Relaxed point defects in Ti2ON (P4/mmm)

Each is one defect in a periodic cell, named by the atoms that it adds and removes. Nearby atoms may have rearranged, and its site needn't be the most stable one. Unless it was free, the lattice is the bulk crystal's, which may come from another functional.

One N vacancy (N17O18Ti36), relaxed in r2SCAN:
71
Lattice="-3.0002 -9.0006 0 -6.0004 6.0004 -4.2449 3.0002 3.0002 -8.4897" pbc="T T T"
Ti -4.49 -1.659 -10.609
O -3.033 -0.106 -10.627
O -5.846 0.008 -10.611
Ti -4.364 1.505 -10.552
Ti -1.654 1.52 -10.605
O -3.011 3.147 -10.62
Ti -4.657 4.486 -10.615
Ti -1.499 4.633 -10.603
O -3.138 6.005 -10.602
N -1.488 -4.49 -8.499
Ti -3.015 -3.006 -8.486
Ti -0.029 -2.983 -8.479
N -4.495 -1.497 -8.481
N -1.509 -1.498 -8.476
Ti -6 0 -8.49
Ti -3.003 0.029 -8.527
Ti 0.022 -0.032 -8.499
N -1.482 1.504 -8.495
N 1.487 1.486 -8.504
Ti -2.987 3.015 -8.504
Ti 0.033 3.007 -8.487
Ti 2.953 2.96 -8.467
N -4.5 4.5 -8.49
N -1.49 4.492 -8.486
Ti -2.995 5.988 -8.465
N -4.497 1.514 -8.449
Ti -1.499 -4.65 -6.388
O 0.01 -3.164 -6.375
O -3 -3 -6.367
O -6.01 -2.837 -6.36
Ti -7.636 -1.505 -6.428
Ti -1.337 -1.535 -6.36
O -6.155 -0.008 -6.368
O -2.876 -0.049 -6.385
O 0.041 0.113 -6.372
Ti -1.5 1.5 -6.367
Ti 1.512 1.69 -6.395
O -3.041 2.887 -6.362
O -5.862 2.995 -6.378
Ti -4.344 4.514 -6.365
Ti -1.663 4.535 -6.375
Ti -4.501 -1.35 -6.346
Ti -4.513 1.311 -6.339
O -0.124 3.05 -6.35
N -4.491 -4.503 -4.259
N -1.505 -4.503 -4.254
Ti -5.972 -3.018 -4.256
Ti -0.005 -2.988 -4.27
Ti -5.953 0.04 -4.267
N 1.496 1.486 -4.286
Ti -2.998 -6.03 -4.208
Ti -2.986 -2.995 -4.249
N -4.513 -1.51 -4.236
N -1.51 -1.491 -4.248
Ti -3.033 -0.007 -4.248
Ti -0.013 -0.015 -4.231
N -7.492 1.471 -4.249
N -4.487 1.515 -4.231
N -1.518 1.496 -4.239
Ti -6 3 -4.245
Ti -3.022 3.032 -4.235
N -4.509 4.53 -4.241
O -5.879 -6.05 -2.119
O -2.967 -5.894 -2.108
Ti -4.5 -4.5 -2.122
Ti -1.511 -4.342 -2.126
O -3.122 -2.951 -2.126
Ti -1.501 -1.633 -2.132
O 0.011 -0.147 -2.115
O -3 0 -2.122
Ti -1.346 1.48 -2.129
